Relaxed structures from a DFT study of these cases:
- Ge on In's site with added H near the interface of amorphous HfO2 on amorphous In2O3
- Ge on In's site near the interface of amorphous HfO2 on amorphous In2O3

They can include metastable forms and reference structures, such as a clean host or a free molecule. Learned potentials proposed many of the starting structures, and made any amorphous part.

A periodic cell (GeHHf40In51O158, charge +2), relaxed in r2SCAN:
251
Lattice="11 0 0 0 11 0 0 0 26.2338" pbc="T T T"
O 10.912 9.514 0.03
Hf 5.405 5.513 0.184
O 9.53 7.218 0.306
Hf 7.742 8.227 0.253
O 5.856 9.516 0.257
O 10.963 4.584 0.409
In 9.834 0.247 0.617
O 1.111 0.857 0.552
O 3.802 6.553 0.611
O 7.741 0.901 0.732
In 1.72 5.754 0.742
O 2.73 3.726 0.98
O 2.82 9.704 1.148
In 5.754 0.391 1.39
In 0.78 2.911 1.362
In 4.385 8.368 1.491
O 3.806 1.317 1.59
O 8.679 9.437 1.715
O 9.935 1.997 1.862
O 6.584 7.488 1.875
In 7.969 2.871 1.996
O 5.579 4.721 1.996
In 10.662 8.419 1.956
O 1.42 7.344 2.189
In 2.161 0.188 2.469
O 6.125 2.094 2.631
In 4.228 3.132 2.658
O 1.024 4.824 2.872
O 8.278 4.699 3.064
O 0.206 10.263 3.115
O 5.625 10.204 3.234
O 1.383 1.997 3.267
In 6.549 5.943 3.396
In 7.423 9.061 3.357
O 4.236 7.558 3.459
In 10.164 5.403 3.622
O 9.847 7.505 3.742
In 2.378 6.505 3.824
In 10.329 1.423 3.883
O 8.29 1.94 4.06
O 3.52 4.534 4.149
In 6.365 0.937 4.541
O 2.679 10.593 4.522
O 4.363 1.991 4.625
In 1.598 3.631 4.624
O 7.042 7.52 4.708
O 10.444 3.467 4.752
In 4.233 9.09 4.914
O 7.853 10.344 4.972
In 0.797 9.638 5.075
O 6.428 4.923 5.31
O 2.236 8.094 5.344
In 8.315 3.583 5.419
O 1.298 5.607 5.55
O 10.716 0.513 5.711
O 9.204 5.53 5.712
In 8.917 7.57 5.719
In 4.791 3.697 5.783
In 3.215 0.899 6.138
O 6.742 2.362 6.191
O 5.079 10.691 6.224
O 1.849 2.593 6.429
O 10.317 8.937 6.487
O 4.636 7.935 6.718
In 8.975 10.637 6.655
In 6.077 6.358 6.859
In 10.801 4.918 6.969
In 2.657 6.737 7.002
O 4.252 5.227 7.194
O 4.24 2.367 7.449
O 9.665 3.119 7.442
O 7.459 7.911 7.4
In 0.345 1.614 7.531
O 1.898 10.926 7.628
In 6.041 1.413 7.874
In 5.673 9.372 7.975
O 1.61 5.02 8.129
O 7.412 10.789 8.126
O 10.247 6.498 8.225
O 10.141 0.12 8.402
In 2.984 3.595 8.53
In 0.407 9.292 8.549
O 7.288 5.285 8.567
O 1.732 7.73 8.55
In 8.486 7.08 9.028
O 4.727 0.076 9.057
In 8.68 3.495 9.327
O 1.493 2.193 9.37
In 2.656 0.38 9.637
O 6.656 2.492 9.573
O 5.296 8.022 9.56
In 0.825 6.065 9.736
O 9.606 8.843 9.694
O 10.362 4.453 10.047
In 8.684 10.832 9.98
In 6.015 4.636 10.101
O 4.063 4.187 10.181
H 3.68 7.439 10.265
O 1.358 9.978 10.429
O 9.299 1.853 10.646
O 6.724 9.956 10.83
In 5.581 0.86 10.868
O 3.011 7.117 10.906
O 7.805 7.406 11.045
In 0.315 2.889 11.088
Ge 6.125 8.162 11.105
O 3.601 1.166 11.368
O 7.681 4.354 11.382
O 1.607 4.676 11.523
O 0.353 7.12 11.457
O 5.626 6.257 11.552
In 9.657 8.298 11.807
In 3.617 5.337 11.947
In 1.885 8.604 11.876
O 9.039 10.302 12.037
O 6.758 1.186 12.472
In 8.265 2.652 12.457
O 0.921 1.568 12.75
In 7.464 5.94 12.766
O 10.191 3.664 12.897
In 0.107 5.506 12.898
O 5.905 8.581 12.86
In 3.007 2.253 13.066
O 4.497 3.707 13.11
O 9.323 6.812 13.323
O 0.224 9.014 13.289
In 7.213 10.274 13.251
O 3.206 9.056 13.419
In 10.419 10.933 13.445
O 3.61 6.194 13.909
O 9.252 1.563 14.033
O 1.623 3.88 14.182
O 7.258 3.508 14.254
O 6.276 6.074 14.471
O 3.677 0.979 14.575
Hf 0.133 2.628 14.595
Hf 4.537 7.967 14.575
O 8.856 9.407 14.612
O 0.615 6.325 14.775
In 2.275 10.382 14.752
Hf 5.405 4.164 14.867
O 6.918 0.319 15.129
O 0.545 0.518 15.162
Hf 10.416 7.998 15.153
Hf 2.372 5.479 15.45
O 6.284 8.469 15.489
Hf 7.984 2.147 15.663
O 9.703 3.579 15.695
O 1.216 8.793 15.694
O 3.59 3.854 15.886
O 3.871 9.69 16.036
O 9.042 6.454 16.134
Hf 4.933 0.57 16.194
O 3.446 7.133 16.223
O 5.917 2.535 16.265
Hf 7.062 6.836 16.414
Hf 8.072 9.989 16.489
O 9.19 0.729 16.606
O 0.947 2.463 16.579
O 5.75 5.26 16.706
O 9.916 9.011 16.921
Hf 9.36 4.738 17.287
Hf 2.39 8.517 17.325
Hf 0.152 0.812 17.415
O 1.807 5.062 17.358
O 8.067 3.182 17.515
O 6.294 10.75 17.479
O 3.634 1.109 17.591
Hf 2.603 3.12 17.641
O 7.468 8.344 17.669
O 1.423 10.321 17.932
Hf 6.293 3.951 18.067
O 0.805 7.451 18.1
O 7.65 5.608 18.274
O 4.437 3.386 18.541
O 10.633 4.476 18.745
O 8.564 10.226 18.814
O 1.515 1.658 18.938
O 10.088 1.562 19.018
Hf 10.181 8.611 18.955
Hf 6.589 9.651 19.123
O 3.226 9.005 19.172
Hf 1.271 5.815 19.338
Hf 2.941 0.118 19.386
O 5.826 7.85 19.511
O 2.151 3.876 19.607
O 3.209 6.231 19.617
O 9.056 7.271 19.859
O 4.98 10.727 19.89
Hf 0.243 2.939 20.115
O 6.133 4.482 20.105
Hf 7.15 6.418 20.251
O 10.574 9.983 20.35
Hf 8.962 0.565 20.406
Hf 4.105 3.651 20.51
O 7.223 1.794 20.556
O 0.486 7.509 20.59
Hf 4.043 7.643 20.589
O 3.673 1.686 20.78
O 7.211 10.237 21.043
O 0.323 4.95 21.144
O 2.005 10.7 21.217
O 9.598 2.485 21.315
O 8.464 5.142 21.28
Hf 5.648 0.766 21.52
O 5.49 6.626 21.626
Hf 7.487 3.476 21.812
Hf 9.905 6.559 21.845
Hf 0.894 9.111 21.821
O 1.109 2.473 21.961
O 3.217 4.708 21.954
O 7.832 7.583 21.993
O 5.399 2.848 22.126
O 2.778 8.005 22.118
O 9.302 0.14 22.366
O 10.027 8.539 22.672
O 4.289 10.91 22.719
Hf 2.509 1.065 22.803
Hf 8.054 9.565 22.891
Hf 1.328 4.457 22.993
O 6.521 4.752 23.228
O 0.579 6.446 23.224
Hf 10.254 1.77 23.259
O 6.8 0.298 23.501
O 8.237 2.747 23.483
Hf 6.613 6.759 23.463
Hf 4.467 4.385 23.568
O 0.83 0.549 23.743
O 6.198 8.794 23.665
O 3.017 2.813 23.796
O 9.102 6.304 23.912
O 1.185 8.995 23.893
O 10.77 3.649 23.978
Hf 2.663 7.29 24.104
O 4.681 6.366 24.18
O 2.538 5.226 24.433
Hf 5.06 10.295 24.533
Hf 10.475 7.877 24.729
O 3.154 0.424 24.846
O 8.606 9.055 24.824
O 9.391 1.113 25.003
O 3.561 8.906 24.955
Hf 7.454 1.761 25.081
In 9.409 4.718 25.285
O 4.97 3.838 25.47
O 5.503 1.126 25.564
O 6.891 6.594 25.576
O 1.27 7.307 25.639
Hf 1.824 10.098 25.596
In 3.538 2.236 25.863
O 7.881 3.561 26.146

A periodic cell (GeHHf40In51O158, charge +2), relaxed in r2SCAN:
251
Lattice="11 0 0 0 11 0 0 0 26.2338" pbc="T T T"
O 10.896 9.518 0.03
Hf 7.718 8.186 0.229
Hf 5.48 5.553 0.258
O 9.52 7.203 0.3
O 5.843 9.516 0.262
O 10.951 4.589 0.428
In 9.836 0.257 0.623
O 1.08 0.862 0.565
O 3.808 6.526 0.561
O 7.739 0.891 0.74
In 1.744 5.731 0.683
O 2.709 3.715 0.993
O 2.794 9.712 1.138
In 5.736 0.388 1.388
In 0.762 2.916 1.385
In 4.332 8.347 1.449
O 3.788 1.313 1.593
O 6.46 7.296 1.679
O 8.656 9.382 1.7
O 9.915 2.003 1.884
In 10.693 8.391 1.924
In 7.941 2.87 2.008
O 5.553 4.673 2.04
O 1.467 7.321 2.145
In 2.138 0.19 2.465
O 6.104 2.073 2.641
In 4.196 3.119 2.678
O 1.008 4.812 2.891
O 8.227 4.692 3.114
O 0.195 10.246 3.106
O 5.623 10.21 3.24
O 1.37 1.994 3.289
In 6.466 5.972 3.405
O 4.239 7.543 3.438
In 7.457 9.172 3.351
In 10.142 5.388 3.601
O 9.965 7.498 3.75
In 2.357 6.495 3.82
In 10.306 1.436 3.906
O 8.263 1.951 4.069
O 3.493 4.544 4.171
O 2.685 10.589 4.518
In 6.343 0.963 4.561
O 4.344 2.017 4.642
In 1.568 3.639 4.648
O 7.103 7.575 4.55
O 10.418 3.464 4.77
In 4.237 9.082 4.889
O 7.867 10.39 5.001
In 0.802 9.634 5.064
In 8.263 3.633 5.375
O 6.377 5.014 5.355
O 2.243 8.087 5.35
O 1.272 5.623 5.572
O 10.719 0.51 5.716
O 9.187 5.541 5.684
In 8.936 7.581 5.656
In 4.769 3.733 5.802
In 3.212 0.906 6.14
O 6.71 2.423 6.195
O 5.108 10.718 6.187
O 1.845 2.603 6.448
O 10.372 8.92 6.506
O 4.633 7.957 6.709
In 9.002 10.606 6.682
In 10.735 4.962 6.975
In 6.046 6.372 6.989
In 2.613 6.739 7.016
O 4.194 5.24 7.241
O 7.538 7.937 7.22
In 0.328 1.633 7.535
O 4.225 2.383 7.467
O 9.671 3.143 7.485
O 1.904 10.924 7.617
In 6.04 1.45 7.882
In 5.744 9.405 7.889
O 1.529 5.038 8.142
O 7.438 10.829 8.161
O 10.096 6.493 8.305
O 10.158 0.12 8.413
In 2.936 3.625 8.516
O 7.269 5.268 8.571
In 0.409 9.277 8.565
O 1.798 7.711 8.683
O 4.735 0.056 9.015
In 8.275 7.209 9.07
In 8.668 3.548 9.341
O 5.95 7.835 9.279
O 1.477 2.208 9.375
In 2.662 0.392 9.607
O 6.641 2.509 9.588
In 0.666 6.059 9.728
O 9.576 8.859 9.699
H 3.654 8.102 9.965
In 8.71 10.872 9.999
In 5.986 4.619 10.097
O 4.015 4.226 10.172
O 10.336 4.452 10.157
O 1.299 10.053 10.409
O 9.293 1.882 10.649
In 5.558 0.848 10.863
O 3.873 8.345 10.88
O 6.522 9.917 10.933
In 0.311 2.859 11.111
Ge 5.853 8.142 11.08
O 7.754 7.462 11.169
O 3.587 1.19 11.341
O 7.631 4.39 11.417
O 1.641 4.787 11.49
O 5.502 6.253 11.486
O 0.546 7.218 11.458
In 9.695 8.292 11.79
In 1.962 8.767 11.879
In 3.629 5.286 11.994
O 8.993 10.288 12.024
O 6.776 1.187 12.44
In 8.255 2.681 12.467
In 7.45 6.048 12.742
O 0.947 1.582 12.763
O 10.217 3.681 12.904
In 0.163 5.525 12.905
O 5.864 8.469 12.927
In 3.016 2.229 13.077
O 4.5 3.699 13.134
In 7.129 10.219 13.184
O 9.408 6.804 13.303
O 0.226 9.039 13.292
O 3.192 9.147 13.484
In 10.3 10.875 13.544
O 3.536 6.29 13.848
O 9.262 1.586 14.031
O 1.645 3.9 14.157
O 7.261 3.438 14.278
O 6.298 6.012 14.467
O 3.682 0.989 14.603
Hf 0.148 2.634 14.581
Hf 4.518 8.018 14.584
O 8.845 9.383 14.591
O 0.615 6.3 14.82
In 2.246 10.421 14.818
Hf 5.446 4.119 14.891
O 6.91 0.284 15.104
Hf 10.426 7.971 15.148
O 0.512 0.526 15.175
Hf 2.391 5.48 15.458
O 6.283 8.448 15.521
Hf 7.994 2.108 15.681
O 9.713 3.551 15.707
O 1.217 8.782 15.698
O 3.603 3.857 15.888
O 9.027 6.431 16.12
O 3.87 9.689 16.063
Hf 4.941 0.561 16.209
O 3.454 7.119 16.232
O 5.928 2.504 16.298
Hf 7.055 6.812 16.423
Hf 8.057 9.948 16.471
O 9.189 0.685 16.601
O 0.976 2.462 16.567
O 5.762 5.224 16.712
O 9.904 8.981 16.904
Hf 9.364 4.724 17.281
Hf 2.386 8.505 17.329
Hf 0.153 0.826 17.418
O 1.812 5.059 17.357
O 8.079 3.163 17.525
O 6.307 10.738 17.48
O 3.641 1.109 17.604
Hf 2.613 3.126 17.649
O 7.485 8.322 17.683
O 1.422 10.33 17.911
Hf 6.307 3.927 18.088
O 0.796 7.446 18.093
O 7.653 5.592 18.277
O 4.442 3.387 18.556
O 10.637 4.471 18.741
O 8.57 10.218 18.819
O 1.514 1.666 18.941
Hf 10.169 8.609 18.945
O 10.083 1.571 19.018
Hf 6.597 9.649 19.128
O 3.21 9.019 19.172
Hf 1.264 5.816 19.337
Hf 2.94 0.125 19.39
O 5.82 7.854 19.492
O 2.155 3.881 19.617
O 3.199 6.246 19.599
O 9.059 7.264 19.86
O 4.981 10.724 19.895
Hf 0.244 2.943 20.122
O 6.14 4.475 20.114
Hf 7.153 6.418 20.237
O 10.58 9.984 20.338
Hf 8.967 0.565 20.409
Hf 4.108 3.657 20.528
O 7.226 1.8 20.56
O 0.486 7.508 20.576
Hf 4.036 7.654 20.57
O 3.676 1.69 20.783
O 7.215 10.246 21.046
O 0.316 4.946 21.145
O 1.997 10.718 21.226
O 9.602 2.484 21.323
O 8.461 5.145 21.28
Hf 5.649 0.771 21.523
O 5.484 6.624 21.581
Hf 7.481 3.484 21.821
Hf 9.914 6.556 21.839
Hf 0.894 9.111 21.806
O 1.113 2.477 21.969
O 3.22 4.719 21.97
O 7.825 7.59 21.987
O 5.399 2.845 22.137
O 2.783 8.034 22.102
O 9.312 0.141 22.371
O 10.027 8.539 22.659
O 4.287 10.926 22.728
Hf 2.51 1.077 22.812
Hf 8.056 9.568 22.891
Hf 1.336 4.464 22.998
O 6.504 4.766 23.214
O 0.637 6.47 23.186
Hf 10.257 1.781 23.268
Hf 6.556 6.783 23.416
O 6.804 0.311 23.51
O 8.242 2.768 23.498
Hf 4.466 4.401 23.602
O 6.182 8.818 23.65
O 0.837 0.572 23.777
O 3.023 2.825 23.806
O 9.184 6.294 23.898
O 1.172 9.017 23.881
O 10.78 3.657 23.987
O 4.637 6.409 24.104
Hf 2.649 7.298 24.083
O 2.522 5.229 24.467
Hf 5.051 10.308 24.539
Hf 10.471 7.878 24.715
O 8.594 9.037 24.814
O 3.158 0.445 24.861
O 3.542 8.923 24.95
O 9.389 1.117 25.008
Hf 7.457 1.765 25.087
In 9.407 4.723 25.291
O 4.976 3.893 25.508
O 6.924 6.567 25.473
O 5.503 1.146 25.571
O 1.254 7.316 25.628
Hf 1.806 10.122 25.576
In 3.554 2.264 25.871
O 7.876 3.571 26.165

A periodic cell (GeHHf40In51O158, charge +2), relaxed in r2SCAN:
251
Lattice="11 0 0 0 11 0 0 0 26.2338" pbc="T T T"
O 10.892 9.514 0.034
Hf 7.719 8.192 0.227
Hf 5.514 5.524 0.286
O 9.521 7.188 0.283
O 5.849 9.504 0.263
O 10.978 4.586 0.42
In 9.844 0.26 0.62
O 1.086 0.847 0.576
In 1.773 5.725 0.634
O 3.848 6.507 0.575
O 7.744 0.893 0.742
O 2.724 3.704 1
O 2.805 9.682 1.15
In 5.746 0.37 1.395
In 0.772 2.919 1.406
In 4.358 8.332 1.468
O 3.793 1.291 1.6
O 6.499 7.291 1.716
O 8.658 9.365 1.707
O 9.924 1.998 1.893
In 10.689 8.364 1.925
In 7.947 2.856 2.023
O 5.58 4.645 2.062
O 1.455 7.273 2.137
In 2.144 0.163 2.475
O 6.113 2.047 2.656
In 4.206 3.09 2.687
O 1.009 4.766 2.905
O 8.251 4.674 3.115
O 0.199 10.213 3.101
O 5.624 10.17 3.234
O 1.374 1.96 3.297
In 6.498 5.935 3.43
O 4.241 7.512 3.445
In 7.453 9.114 3.353
In 10.157 5.365 3.631
In 2.363 6.453 3.808
O 9.954 7.478 3.763
In 10.313 1.41 3.912
O 8.272 1.922 4.083
O 3.507 4.505 4.175
O 2.676 10.544 4.525
In 6.346 0.918 4.564
O 4.342 1.965 4.648
O 7.095 7.542 4.597
In 1.585 3.599 4.655
O 10.431 3.434 4.796
In 4.23 9.039 4.908
O 7.86 10.349 4.996
In 0.786 9.58 5.054
O 2.237 8.043 5.346
In 8.278 3.581 5.415
O 6.393 4.956 5.366
O 1.28 5.581 5.567
O 10.722 0.467 5.715
O 9.189 5.505 5.705
In 8.926 7.542 5.689
In 4.779 3.673 5.808
In 3.198 0.856 6.145
O 6.701 2.371 6.204
O 5.087 10.664 6.212
O 1.839 2.552 6.449
O 10.352 8.888 6.51
O 4.631 7.896 6.717
In 8.996 10.584 6.676
In 10.757 4.883 6.968
In 6.038 6.308 6.998
In 2.615 6.688 7.01
O 4.197 5.179 7.231
O 7.506 7.871 7.296
In 0.329 1.583 7.543
O 4.214 2.322 7.48
O 9.636 3.078 7.454
O 1.894 10.879 7.639
In 6.022 1.376 7.877
In 5.71 9.339 7.935
O 1.548 4.983 8.138
O 7.419 10.771 8.132
O 10.177 6.46 8.252
O 10.146 0.081 8.418
In 2.959 3.585 8.538
O 7.269 5.239 8.587
In 0.422 9.243 8.573
O 1.791 7.658 8.668
In 8.394 7.104 9.037
O 4.721 10.988 9.052
In 8.648 3.447 9.327
O 1.478 2.173 9.379
O 5.727 7.823 9.382
In 2.653 0.366 9.63
O 6.624 2.449 9.585
In 0.689 5.992 9.741
O 9.595 8.813 9.697
In 8.682 10.797 9.995
O 10.326 4.384 10.064
In 5.999 4.582 10.132
H 3.087 7.492 10.07
O 4.021 4.266 10.167
O 1.335 9.986 10.428
O 9.286 1.813 10.651
In 5.577 0.782 10.862
O 6.686 9.888 10.85
O 3.3 7.44 11.025
In 0.308 2.858 11.106
O 7.843 7.363 11.12
Ge 6.111 8.057 11.097
O 3.612 1.194 11.333
O 7.679 4.307 11.38
O 1.614 4.726 11.492
O 0.404 7.131 11.46
O 5.658 6.217 11.562
In 9.673 8.275 11.818
In 3.607 5.449 11.915
In 1.871 8.668 11.93
O 9.017 10.275 12.05
O 6.744 1.143 12.469
In 8.255 2.608 12.451
O 0.96 1.598 12.772
In 7.525 5.889 12.779
O 5.851 8.537 12.849
O 10.19 3.674 12.889
In 0.156 5.506 12.935
In 3.033 2.295 13.032
O 4.475 3.788 13.1
In 7.167 10.22 13.246
O 0.201 9.012 13.306
O 9.372 6.791 13.351
O 3.189 9.183 13.449
In 10.338 10.893 13.532
O 3.572 6.297 13.879
O 9.258 1.583 14.039
O 7.249 3.478 14.232
O 1.599 3.954 14.176
O 6.332 6.037 14.47
O 3.687 1.054 14.583
Hf 0.138 2.654 14.585
Hf 4.492 8.051 14.569
O 8.846 9.418 14.617
O 0.626 6.355 14.819
In 2.266 10.477 14.789
Hf 5.418 4.173 14.859
O 6.917 0.329 15.125
O 0.517 0.552 15.176
Hf 10.421 8 15.174
Hf 2.392 5.518 15.458
O 6.268 8.487 15.46
Hf 7.984 2.163 15.67
O 9.696 3.596 15.692
O 1.211 8.848 15.692
O 3.591 3.886 15.878
O 3.866 9.742 16.045
O 9.032 6.476 16.141
Hf 4.936 0.611 16.2
O 3.445 7.178 16.228
O 5.919 2.56 16.272
Hf 7.045 6.857 16.398
Hf 8.063 10.012 16.495
O 9.186 0.748 16.612
O 0.956 2.496 16.571
O 5.735 5.282 16.702
O 9.906 9.03 16.925
Hf 9.353 4.761 17.284
Hf 2.375 8.557 17.321
Hf 0.145 0.859 17.428
O 1.816 5.096 17.361
O 8.061 3.207 17.517
O 6.295 10.793 17.487
O 3.63 1.144 17.596
Hf 2.602 3.159 17.647
O 7.447 8.376 17.652
O 1.409 10.364 17.935
Hf 6.284 3.978 18.067
O 0.798 7.481 18.086
O 7.638 5.634 18.265
O 4.43 3.421 18.551
O 10.631 4.505 18.739
O 8.56 10.251 18.82
O 1.508 1.703 18.941
O 10.078 1.601 19.027
Hf 10.178 8.643 18.956
Hf 6.585 9.686 19.127
O 3.216 9.053 19.161
Hf 1.263 5.848 19.334
Hf 2.936 0.161 19.391
O 5.821 7.887 19.488
O 2.147 3.914 19.618
O 3.198 6.269 19.608
O 9.048 7.302 19.852
O 4.973 10.756 19.901
Hf 0.237 2.977 20.127
O 6.133 4.503 20.104
Hf 7.148 6.446 20.231
O 10.57 10.02 20.35
Hf 8.958 0.595 20.417
Hf 4.102 3.692 20.526
O 7.22 1.825 20.57
O 0.478 7.542 20.571
Hf 4.035 7.689 20.561
O 3.672 1.724 20.781
O 7.207 10.27 21.048
O 0.308 4.977 21.147
O 1.995 10.747 21.221
O 9.595 2.514 21.328
O 8.456 5.172 21.272
Hf 5.641 0.801 21.528
O 5.48 6.652 21.569
Hf 7.475 3.512 21.823
Hf 9.905 6.582 21.839
Hf 0.89 9.144 21.809
O 1.109 2.51 21.971
O 3.21 4.738 21.981
O 7.821 7.61 21.991
O 5.391 2.875 22.137
O 2.778 8.069 22.088
O 9.298 0.168 22.378
O 10.023 8.563 22.66
O 4.281 10.954 22.734
Hf 2.498 1.099 22.818
Hf 8.05 9.589 22.893
Hf 1.326 4.486 23.003
O 6.496 4.79 23.215
O 0.642 6.499 23.183
Hf 10.246 1.809 23.272
Hf 6.535 6.806 23.411
O 6.798 0.331 23.519
O 8.223 2.784 23.501
Hf 4.46 4.413 23.607
O 6.177 8.84 23.646
O 0.822 0.597 23.763
O 3.021 2.837 23.817
O 9.193 6.311 23.896
O 1.173 9.044 23.877
O 10.764 3.687 23.985
O 4.613 6.43 24.066
Hf 2.647 7.318 24.061
O 2.506 5.245 24.488
Hf 5.046 10.322 24.539
Hf 10.474 7.896 24.71
O 8.593 9.051 24.817
O 3.144 0.444 24.869
O 3.547 8.928 24.942
O 9.387 1.145 25.016
Hf 7.453 1.783 25.094
In 9.409 4.757 25.316
O 4.981 3.896 25.508
O 6.905 6.583 25.473
O 5.501 1.148 25.585
O 1.272 7.353 25.625
Hf 1.814 10.104 25.6
In 3.554 2.257 25.879
O 7.868 3.595 26.18

A periodic cell (GeHHf40In51O158, charge +2), relaxed in r2SCAN:
251
Lattice="11 0 0 0 11 0 0 0 26.2338" pbc="T T T"
O 10.907 9.518 0.03
Hf 5.394 5.526 0.183
Hf 7.732 8.232 0.245
O 5.855 9.517 0.249
O 9.524 7.221 0.306
O 10.953 4.593 0.408
In 9.825 0.247 0.615
O 1.104 0.861 0.552
O 3.79 6.566 0.613
O 7.732 0.906 0.731
In 1.711 5.761 0.747
O 2.718 3.732 0.983
O 2.815 9.704 1.149
In 5.746 0.392 1.383
In 0.769 2.916 1.355
In 4.385 8.377 1.498
O 3.797 1.319 1.585
O 8.67 9.441 1.704
O 9.926 2.002 1.854
O 6.567 7.486 1.868
In 7.955 2.868 1.985
O 5.557 4.726 1.995
In 10.648 8.423 1.955
O 1.403 7.347 2.204
In 2.152 0.192 2.462
O 6.111 2.098 2.628
In 4.212 3.136 2.654
O 0.996 4.828 2.871
O 8.251 4.69 3.071
O 0.195 10.266 3.112
O 5.621 10.191 3.214
O 1.373 2.001 3.264
In 6.52 5.947 3.396
In 7.428 9.046 3.351
O 4.224 7.545 3.465
In 10.135 5.418 3.611
O 9.805 7.52 3.739
In 2.362 6.503 3.833
In 10.319 1.423 3.871
O 8.28 1.928 4.046
O 3.495 4.531 4.151
In 6.358 0.924 4.519
O 2.674 10.579 4.505
O 4.345 1.981 4.613
In 1.569 3.641 4.619
O 7.013 7.518 4.71
O 10.421 3.467 4.758
In 4.22 9.069 4.915
O 7.856 10.335 4.954
In 0.795 9.638 5.069
O 6.393 4.913 5.302
In 8.282 3.583 5.386
O 2.238 8.091 5.371
O 1.259 5.622 5.544
O 10.726 0.524 5.699
O 9.164 5.533 5.676
In 8.893 7.574 5.744
In 4.765 3.677 5.782
In 3.203 0.896 6.115
O 6.716 2.358 6.166
O 5.072 10.675 6.181
O 1.857 2.61 6.423
O 10.329 8.934 6.484
In 8.992 10.643 6.632
O 4.621 7.914 6.769
In 10.74 4.941 6.945
In 6.067 6.323 6.865
In 2.619 6.725 7.027
O 4.205 5.209 7.187
O 7.438 7.91 7.375
In 0.345 1.646 7.517
O 4.231 2.343 7.463
O 9.646 3.132 7.454
O 1.904 10.921 7.595
In 6.042 1.373 7.841
In 5.712 9.372 7.884
O 1.541 5.024 8.119
O 7.434 10.781 8.063
O 10.084 6.473 8.237
O 10.172 0.144 8.373
In 2.949 3.614 8.499
In 0.418 9.304 8.547
O 7.217 5.287 8.551
O 1.703 7.695 8.611
O 4.756 0.03 9.054
In 8.336 7.157 9.127
In 8.701 3.535 9.345
O 1.492 2.196 9.357
O 6.649 2.471 9.536
In 2.69 0.39 9.585
In 0.665 6.075 9.689
O 5.846 8.194 9.685
O 9.628 8.886 9.692
In 8.811 10.89 9.99
O 10.386 4.435 10.092
In 6.002 4.522 10.063
O 4.023 4.219 10.154
H 6.544 9.533 10.298
O 1.393 10.006 10.398
O 9.341 1.874 10.649
O 6.877 10.332 10.769
In 5.572 1.045 10.861
In 0.344 2.876 11.116
O 8.044 7.248 11.162
O 3.588 1.206 11.329
O 7.7 4.258 11.322
O 3.523 7.399 11.257
Ge 5.275 7.728 11.268
O 1.633 4.702 11.522
O 0.511 7.147 11.455
O 5.67 6.022 11.602
In 9.739 8.284 11.813
In 1.949 8.67 11.864
In 3.584 5.287 11.991
O 9.055 10.288 12.074
O 6.712 1.207 12.532
In 8.284 2.605 12.469
In 7.694 5.894 12.7
O 0.95 1.602 12.786
O 5.741 8.601 12.755
O 10.199 3.7 12.91
In 0.215 5.515 12.948
In 3.007 2.224 13.079
O 4.5 3.658 13.079
In 7.165 10.234 13.172
O 0.269 9.028 13.301
O 9.513 6.813 13.423
O 3.163 9.127 13.49
In 10.334 10.859 13.59
O 3.849 6.111 14.032
O 9.279 1.578 14.054
O 7.244 3.407 14.231
O 1.626 3.931 14.197
O 6.601 5.942 14.439
O 3.679 0.98 14.595
Hf 0.136 2.653 14.599
O 8.859 9.377 14.621
Hf 4.45 8.057 14.661
Hf 5.445 4.203 14.803
O 0.755 6.371 14.806
In 2.246 10.43 14.81
O 6.925 0.286 15.11
O 0.527 0.55 15.202
Hf 10.452 7.956 15.169
O 6.259 8.423 15.392
Hf 2.45 5.464 15.509
Hf 7.977 2.143 15.675
O 9.69 3.581 15.709
O 1.208 8.84 15.738
O 3.617 3.815 15.893
O 3.871 9.71 16.078
Hf 4.947 0.608 16.202
O 9.121 6.454 16.182
O 5.918 2.551 16.265
Hf 7.106 6.817 16.341
O 3.414 7.17 16.271
Hf 8.081 9.994 16.483
O 9.192 0.726 16.616
O 0.945 2.489 16.593
O 5.728 5.309 16.649
O 9.91 9.008 16.936
Hf 9.362 4.732 17.31
Hf 0.147 0.832 17.432
O 1.847 5.061 17.39
Hf 2.361 8.538 17.37
O 8.044 3.19 17.527
O 6.307 10.78 17.476
O 3.63 1.113 17.602
O 7.411 8.358 17.609
Hf 2.613 3.109 17.652
Hf 6.267 3.988 18.023
O 1.407 10.337 17.97
O 0.801 7.444 18.118
O 7.632 5.626 18.239
O 4.441 3.392 18.55
O 10.647 4.477 18.759
O 8.56 10.212 18.821
O 10.078 1.574 19.027
O 1.512 1.668 18.952
Hf 10.18 8.616 18.958
Hf 6.584 9.656 19.109
O 3.215 9.017 19.21
Hf 2.941 0.13 19.405
Hf 1.281 5.812 19.359
O 5.829 7.862 19.527
O 2.158 3.874 19.629
O 3.218 6.234 19.634
O 9.048 7.27 19.843
O 4.984 10.742 19.882
Hf 0.246 2.943 20.13
O 6.14 4.49 20.085
Hf 7.147 6.419 20.238
Hf 8.959 0.562 20.411
O 10.569 9.986 20.36
Hf 4.112 3.663 20.517
O 7.228 1.792 20.57
O 0.481 7.507 20.604
Hf 4.049 7.646 20.607
O 3.673 1.693 20.789
O 7.206 10.236 21.04
O 0.325 4.95 21.158
O 1.998 10.71 21.231
O 9.598 2.487 21.324
O 8.464 5.146 21.274
Hf 5.648 0.77 21.518
O 5.494 6.614 21.63
Hf 7.49 3.479 21.81
Hf 9.901 6.562 21.847
Hf 0.89 9.114 21.826
O 1.106 2.474 21.976
O 3.216 4.712 21.965
O 7.833 7.585 21.987
O 5.401 2.857 22.124
O 2.775 8.003 22.13
O 9.298 0.141 22.371
O 10.024 8.541 22.676
O 4.287 10.911 22.718
Hf 2.508 1.067 22.812
Hf 8.048 9.565 22.886
Hf 1.327 4.458 23.006
O 6.525 4.75 23.235
O 0.566 6.444 23.241
Hf 10.253 1.771 23.264
O 6.797 0.298 23.5
O 8.236 2.75 23.484
Hf 6.622 6.756 23.461
Hf 4.47 4.389 23.573
O 6.196 8.792 23.663
O 0.829 0.55 23.756
O 3.017 2.818 23.803
O 9.086 6.306 23.909
O 1.18 8.996 23.896
O 10.767 3.649 23.988
Hf 2.662 7.292 24.114
O 4.684 6.367 24.189
O 2.536 5.23 24.445
Hf 5.058 10.296 24.53
Hf 10.471 7.879 24.731
O 3.154 0.426 24.847
O 8.602 9.057 24.821
O 9.384 1.112 25.004
O 3.558 8.911 24.956
Hf 7.449 1.762 25.076
In 9.399 4.721 25.282
O 4.964 3.844 25.477
O 5.498 1.13 25.56
O 6.891 6.592 25.576
O 1.267 7.317 25.647
Hf 1.819 10.102 25.595
In 3.534 2.242 25.863
O 7.875 3.562 26.143
